Relaxed surfaces of Ga2Mo3O12 (P21/c)

Miller indices refer to the conventional cell with roughly a = 9.1 Å, b = 9.3 Å, c = 15.5 Å, beta = 125.2°. A slab's termination, or an adsorbate's site, needn't be the most stable one. Unless it was free, the lattice is the bulk crystal's, which may come from another functional.

A (001) slab with H added as an adsorbate (Ga8HMo12O48, net moment 1 μB), relaxed in r2SCAN+U with the first 20 atoms held:
69
Lattice="9.0514 0 0 0 9.2701 0 0 0 27.1522" pbc="T T F"
O 6.056 4.552 6.065
O 2.621 8.964 6.29
O 6.125 1.824 6.814
O 3.346 6.293 7.022
O 5.352 8.491 6.981
Mo 5.584 3.49 7.28
Mo 3.629 8.068 7.305
O 3.783 3.632 7.535
Ga 6.717 0.286 7.722
Ga 2.377 4.883 7.791
O 0.792 6.17 7.817
O 1.054 3.539 8.197
O 7.655 7.95 8.22
O 8.376 1.258 8.27
O 6.48 3.913 8.767
O 3.252 8.503 8.993
Mo 8.86 6.947 9.053
Mo 0.312 2.324 9.271
O 5.959 0.665 9.38
O 2.617 5.322 9.577
O 1.596 1.363 9.971
O 8.079 5.742 10.067
O 0.808 7.963 10.074
O 8.379 3.034 10.559
Ga 6.853 4.334 10.602
O 5.313 5.587 10.6
Ga 2.367 8.955 10.636
Mo 5.533 1.117 11.049
Mo 3.605 5.723 11.009
O 5.733 2.858 11.24
O 3.837 0.763 11.308
O 3.206 7.37 11.471
O 1.378 0.021 12.272
O 6.461 0.23 12.257
O 3.252 4.64 12.343
O 7.235 4.856 12.425
O 1.511 2.741 13.273
O 0.88 5.442 13.322
O 7.962 7.521 13.412
Mo 1.039 1.084 13.616
Mo 8.224 5.781 13.553
O 8.381 0.995 14.039
Ga 2.355 4.361 14.055
Ga 6.88 9.003 14.131
O 5.351 7.756 14.31
O 3.942 3.36 14.642
O 5.731 1.162 14.785
O 3.172 6.013 14.781
O 2.011 0.509 14.984
O 7.773 5.263 15.173
Mo 4.398 6.978 15.583
Mo 4.871 2.359 15.747
O 1.494 4.05 15.718
O 7.387 8.534 15.952
O 5.447 5.937 16.534
O 5.984 3.376 16.671
O 3.645 8.177 16.667
Ga 2.272 0.221 16.823
O 3.761 1.57 16.868
Ga 7.115 4.892 16.895
O 0.976 8.154 17.19
Mo 1.126 3.318 17.321
Mo 8.239 8.051 17.443
O 8.424 3.719 17.533
O 1.252 1.533 17.679
O 7.755 6.359 17.868
O 2.391 4.136 18.466
O 7.77 9.062 18.707
H 2.094 4.626 19.239

A (001) slab with H added as an adsorbate (Ga8HMo12O48, net moment 1 μB), relaxed in r2SCAN+U with the first 20 atoms held:
69
Lattice="9.0514 0 0 0 9.2701 0 0 0 27.1522" pbc="T T F"
O 6.056 4.552 6.065
O 2.621 8.964 6.29
O 6.125 1.824 6.814
O 3.346 6.293 7.022
O 5.352 8.491 6.981
Mo 5.584 3.49 7.28
Mo 3.629 8.068 7.305
O 3.783 3.632 7.535
Ga 6.717 0.286 7.722
Ga 2.377 4.883 7.791
O 0.792 6.17 7.817
O 1.054 3.539 8.197
O 7.655 7.95 8.22
O 8.376 1.258 8.27
O 6.48 3.913 8.767
O 3.252 8.503 8.993
Mo 8.86 6.947 9.053
Mo 0.312 2.324 9.271
O 5.959 0.665 9.38
O 2.617 5.322 9.577
O 1.594 1.362 9.97
O 8.083 5.743 10.074
O 0.812 7.962 10.066
O 8.38 3.035 10.56
Ga 6.861 4.337 10.609
O 5.324 5.587 10.591
Ga 2.369 8.956 10.631
Mo 5.53 1.119 11.046
Mo 3.617 5.73 11.001
O 5.741 2.857 11.246
O 3.831 0.779 11.299
O 3.229 7.38 11.461
O 6.441 0.209 12.253
O 1.377 9.259 12.262
O 3.273 4.664 12.35
O 7.23 4.857 12.446
O 1.572 2.721 13.16
O 0.869 5.437 13.327
O 7.977 7.529 13.387
Mo 1.058 1.095 13.577
Mo 8.218 5.79 13.57
O 8.389 1.043 13.968
Ga 2.35 4.333 14.032
Ga 6.906 9.018 14.109
O 5.401 7.692 14.351
O 3.93 3.337 14.652
O 5.701 1.127 14.775
O 3.151 5.974 14.831
O 2.032 0.512 14.945
O 7.767 5.323 15.214
O 1.36 3.873 15.573
Mo 4.39 6.958 15.6
Mo 4.879 2.345 15.745
O 7.497 8.624 15.901
O 6.044 3.373 16.586
O 5.387 5.927 16.638
O 3.637 8.194 16.62
Ga 2.284 0.3 16.793
O 3.789 1.569 16.91
Ga 7.061 4.994 16.937
Mo 0.954 3.458 17.286
O 1.039 8.239 17.299
O 1.138 1.653 17.403
Mo 8.274 8.189 17.446
O 8.336 3.927 17.8
O 7.732 6.523 17.844
H 2.072 5.535 18.095
O 2.105 4.585 18.274
O 7.741 9.231 18.659

A (001) slab with H added as an adsorbate (Ga8HMo12O48, net moment 1 μB), relaxed in r2SCAN+U with the first 20 atoms held:
69
Lattice="9.0514 0 0 0 9.2701 0 0 0 27.1522" pbc="T T F"
O 6.056 4.552 6.065
O 2.621 8.964 6.29
O 6.125 1.824 6.814
O 3.346 6.293 7.022
O 5.352 8.491 6.981
Mo 5.584 3.49 7.28
Mo 3.629 8.068 7.305
O 3.783 3.632 7.535
Ga 6.717 0.286 7.722
Ga 2.377 4.883 7.791
O 0.792 6.17 7.817
O 1.054 3.539 8.197
O 7.655 7.95 8.22
O 8.376 1.258 8.27
O 6.48 3.913 8.767
O 3.252 8.503 8.993
Mo 8.86 6.947 9.053
Mo 0.312 2.324 9.271
O 5.959 0.665 9.38
O 2.617 5.322 9.577
O 1.603 1.368 9.964
O 8.081 5.742 10.07
O 0.811 7.964 10.067
O 8.38 3.036 10.561
Ga 6.852 4.338 10.599
O 5.312 5.596 10.58
Ga 2.37 8.959 10.633
Mo 3.609 5.728 11.004
Mo 5.542 1.112 11.054
O 5.736 2.855 11.239
O 3.846 0.754 11.317
O 3.201 7.371 11.47
O 1.348 0.02 12.246
O 6.48 0.231 12.263
O 3.275 4.64 12.342
O 7.201 4.888 12.421
O 1.565 2.721 13.258
O 0.858 5.411 13.305
O 7.971 7.512 13.498
Mo 1.053 1.074 13.606
Mo 8.209 5.764 13.569
Ga 2.359 4.371 14.033
O 8.401 0.997 14.064
Ga 6.868 9.02 14.159
O 5.338 7.746 14.264
O 5.685 1.211 14.743
O 3.939 3.418 14.718
O 3.111 6.036 14.769
O 2.057 0.45 14.931
O 7.77 5.189 15.175
Mo 4.384 6.975 15.543
O 1.425 3.944 15.652
Mo 4.869 2.373 15.776
O 7.225 8.639 16.006
O 5.396 5.888 16.49
O 3.674 8.18 16.629
O 6.038 3.344 16.695
Ga 2.288 0.23 16.781
O 3.758 1.55 16.888
Ga 7.069 4.968 16.912
Mo 1.044 3.412 17.309
O 1.056 8.207 17.335
O 1.113 1.602 17.395
Mo 8.278 8.171 17.403
O 8.414 3.901 17.713
O 7.702 6.484 17.782
O 2.139 4.096 18.399
H 7.935 1 18.664
O 7.803 0.052 18.806

A (001) slab with H added as an adsorbate (Ga8HMo12O48, net moment 1 μB), relaxed in r2SCAN+U with the first 20 atoms held:
69
Lattice="9.0514 0 0 0 9.2701 0 0 0 27.1522" pbc="T T F"
O 6.056 4.552 6.065
O 2.621 8.964 6.29
O 6.125 1.824 6.814
O 3.346 6.293 7.022
O 5.352 8.491 6.981
Mo 5.584 3.49 7.28
Mo 3.629 8.068 7.305
O 3.783 3.632 7.535
Ga 6.717 0.286 7.722
Ga 2.377 4.883 7.791
O 0.792 6.17 7.817
O 1.054 3.539 8.197
O 7.655 7.95 8.22
O 8.376 1.258 8.27
O 6.48 3.913 8.767
O 3.252 8.503 8.993
Mo 8.86 6.947 9.053
Mo 0.312 2.324 9.271
O 5.959 0.665 9.38
O 2.617 5.322 9.577
O 1.586 1.357 9.981
O 8.083 5.742 10.071
O 0.809 7.961 10.073
O 8.375 3.032 10.556
Ga 6.86 4.333 10.607
O 5.328 5.591 10.59
Ga 2.364 8.953 10.639
Mo 5.523 1.117 11.045
Mo 3.62 5.73 10.998
O 5.736 2.855 11.243
O 3.823 0.78 11.296
O 3.227 7.376 11.462
O 6.427 0.208 12.258
O 3.279 4.651 12.338
O 1.387 9.246 12.293
O 7.252 4.832 12.439
O 1.512 2.719 13.117
O 0.903 5.435 13.318
O 7.989 7.507 13.369
Mo 1.028 1.099 13.583
Mo 8.245 5.769 13.554
O 8.362 0.998 13.991
Ga 2.365 4.312 14.013
Ga 6.89 8.961 14.1
O 5.402 7.637 14.299
O 3.966 3.272 14.551
O 5.689 1.044 14.839
O 3.208 5.915 14.861
O 2.002 0.598 14.984
O 7.815 5.29 15.195
O 1.462 3.787 15.569
Mo 4.451 6.912 15.604
Mo 4.844 2.309 15.723
O 7.443 8.475 15.901
O 5.974 3.345 16.587
O 5.503 5.908 16.594
O 3.724 8.194 16.615
Ga 2.327 0.213 16.783
O 3.673 1.629 16.887
Ga 7.181 4.826 16.924
O 1.055 8.097 17.038
Mo 1.207 3.487 17.349
Mo 8.334 8.002 17.364
O 8.402 3.629 17.596
O 1.208 1.468 17.76
O 7.824 6.356 17.865
H 0.402 1.099 18.173
O 2.032 4.382 18.515
O 8.022 9.145 18.586

A (001) slab with H added as an adsorbate (Ga8HMo12O48, net moment 1 μB), relaxed in r2SCAN+U with the first 20 atoms held:
69
Lattice="9.0514 0 0 0 9.2701 0 0 0 27.1522" pbc="T T F"
O 6.056 4.552 6.065
O 2.621 8.964 6.29
O 6.125 1.824 6.814
O 3.346 6.293 7.022
O 5.352 8.491 6.981
Mo 5.584 3.49 7.28
Mo 3.629 8.068 7.305
O 3.783 3.632 7.535
Ga 6.717 0.286 7.722
Ga 2.377 4.883 7.791
O 0.792 6.17 7.817
O 1.054 3.539 8.197
O 7.655 7.95 8.22
O 8.376 1.258 8.27
O 6.48 3.913 8.767
O 3.252 8.503 8.993
Mo 8.86 6.947 9.053
Mo 0.312 2.324 9.271
O 5.959 0.665 9.38
O 2.617 5.322 9.577
O 1.599 1.366 9.968
O 8.083 5.743 10.076
O 0.81 7.965 10.065
O 8.377 3.032 10.559
Ga 6.857 4.337 10.604
O 5.322 5.594 10.592
Ga 2.366 8.961 10.635
Mo 5.533 1.121 11.049
Mo 3.613 5.734 10.999
O 5.729 2.862 11.233
O 3.837 0.77 11.306
O 3.217 7.38 11.462
O 1.367 0.005 12.262
O 6.455 0.238 12.268
O 3.261 4.661 12.34
O 7.221 4.84 12.444
O 1.53 2.735 13.194
O 0.857 5.44 13.322
O 7.918 7.482 13.455
Mo 1.045 1.094 13.593
Mo 8.203 5.748 13.589
O 8.388 0.988 14.036
Ga 2.36 4.366 14.028
Ga 6.872 9.013 14.137
O 5.308 7.804 14.317
O 3.982 3.393 14.612
O 5.741 1.185 14.827
O 3.139 6.035 14.796
O 2.048 0.529 14.941
O 7.785 5.191 15.219
O 1.503 3.917 15.63
Mo 4.35 7.03 15.59
Mo 4.855 2.389 15.752
O 7.371 8.532 15.949
O 5.412 5.994 16.553
O 3.588 8.239 16.645
O 5.966 3.397 16.716
Ga 2.198 0.32 16.811
O 3.72 1.632 16.863
Ga 7.034 4.951 16.922
O 0.952 8.199 17.182
Mo 1.249 3.481 17.375
Mo 8.227 8.08 17.443
O 1.075 1.607 17.507
O 8.304 3.687 17.751
H 7.883 2.828 17.9
O 7.787 6.362 17.856
O 2.243 4.091 18.594
O 7.725 9.104 18.687

A (001) slab with H added as an adsorbate (Ga8HMo12O48, net moment 1 μB), relaxed in r2SCAN+U with the first 20 atoms held:
69
Lattice="9.0514 0 0 0 9.2701 0 0 0 27.1522" pbc="T T F"
O 6.056 4.552 6.065
O 2.621 8.964 6.29
O 6.125 1.824 6.814
O 3.346 6.293 7.022
O 5.352 8.491 6.981
Mo 5.584 3.49 7.28
Mo 3.629 8.068 7.305
O 3.783 3.632 7.535
Ga 6.717 0.286 7.722
Ga 2.377 4.883 7.791
O 0.792 6.17 7.817
O 1.054 3.539 8.197
O 7.655 7.95 8.22
O 8.376 1.258 8.27
O 6.48 3.913 8.767
O 3.252 8.503 8.993
Mo 8.86 6.947 9.053
Mo 0.312 2.324 9.271
O 5.959 0.665 9.38
O 2.617 5.322 9.577
O 1.601 1.367 9.967
O 8.082 5.742 10.071
O 0.811 7.964 10.066
O 8.379 3.035 10.56
Ga 6.852 4.338 10.6
O 5.315 5.598 10.58
Ga 2.369 8.958 10.634
Mo 3.611 5.728 11.003
Mo 5.539 1.115 11.052
O 5.732 2.858 11.235
O 3.844 0.755 11.315
O 3.204 7.371 11.468
O 1.353 0.016 12.253
O 6.48 0.236 12.259
O 3.277 4.641 12.341
O 7.205 4.874 12.425
O 1.554 2.724 13.247
O 0.862 5.417 13.3
O 7.965 7.512 13.475
Mo 1.051 1.077 13.607
Mo 8.212 5.767 13.563
Ga 2.356 4.366 14.028
O 8.399 0.992 14.065
Ga 6.861 9.016 14.146
O 5.323 7.742 14.249
O 5.685 1.205 14.744
O 3.933 3.411 14.708
O 3.108 6.028 14.779
O 2.053 0.471 14.94
O 7.782 5.211 15.179
Mo 4.381 6.978 15.539
O 1.419 3.928 15.645
Mo 4.869 2.374 15.771
O 7.209 8.607 15.985
O 5.403 5.902 16.488
O 3.673 8.187 16.624
O 6.038 3.355 16.68
Ga 2.287 0.229 16.79
O 3.763 1.558 16.888
Ga 7.072 4.975 16.911
Mo 1.048 3.415 17.31
O 1.041 8.211 17.321
O 1.138 1.607 17.43
Mo 8.262 8.164 17.387
O 8.413 3.89 17.703
O 7.708 6.476 17.805
O 2.14 4.131 18.38
H 8.076 1.04 18.555
O 7.812 0.125 18.73

A (001) slab with H added as an adsorbate (Ga8HMo12O48, net moment 1 μB), relaxed in r2SCAN+U with the first 20 atoms held:
69
Lattice="9.0514 0 0 0 9.2701 0 0 0 27.1522" pbc="T T F"
O 6.056 4.552 6.065
O 2.621 8.964 6.29
O 6.125 1.824 6.814
O 3.346 6.293 7.022
O 5.352 8.491 6.981
Mo 5.584 3.49 7.28
Mo 3.629 8.068 7.305
O 3.783 3.632 7.535
Ga 6.717 0.286 7.722
Ga 2.377 4.883 7.791
O 0.792 6.17 7.817
O 1.054 3.539 8.197
O 7.655 7.95 8.22
O 8.376 1.258 8.27
O 6.48 3.913 8.767
O 3.252 8.503 8.993
Mo 8.86 6.947 9.053
Mo 0.312 2.324 9.271
O 5.959 0.665 9.38
O 2.617 5.322 9.577
O 1.605 1.368 9.959
O 8.081 5.744 10.075
O 0.812 7.964 10.063
O 8.38 3.033 10.562
Ga 6.857 4.336 10.604
O 5.318 5.589 10.602
Ga 2.368 8.962 10.631
Mo 3.608 5.732 11.004
Mo 5.536 1.115 11.052
O 5.734 2.856 11.237
O 3.84 0.764 11.31
O 3.21 7.378 11.466
O 1.346 0.024 12.239
O 6.459 0.235 12.274
O 3.246 4.653 12.338
O 7.232 4.841 12.441
O 1.546 2.721 13.265
O 0.864 5.421 13.342
O 7.941 7.478 13.466
Mo 1.043 1.071 13.604
Mo 8.211 5.74 13.595
Ga 2.377 4.364 14.047
O 8.386 0.981 14.053
Ga 6.883 9.003 14.15
O 5.337 7.785 14.319
O 4.025 3.405 14.593
O 5.734 1.162 14.846
O 3.155 6.051 14.782
O 2.045 0.437 14.919
O 7.78 5.171 15.216
Mo 4.369 7.024 15.591
O 1.583 3.958 15.69
Mo 4.855 2.385 15.75
O 7.385 8.518 15.967
O 5.414 5.969 16.55
O 5.967 3.373 16.736
O 3.622 8.24 16.653
Ga 2.194 0.269 16.796
O 3.673 1.657 16.833
Ga 7.043 4.921 16.923
O 0.973 8.133 17.188
O 1.036 1.547 17.444
Mo 1.267 3.424 17.398
Mo 8.246 8.044 17.454
O 8.321 3.65 17.724
H 7.899 2.789 17.849
O 7.785 6.33 17.862
O 2.199 3.974 18.689
O 7.763 9.059 18.71
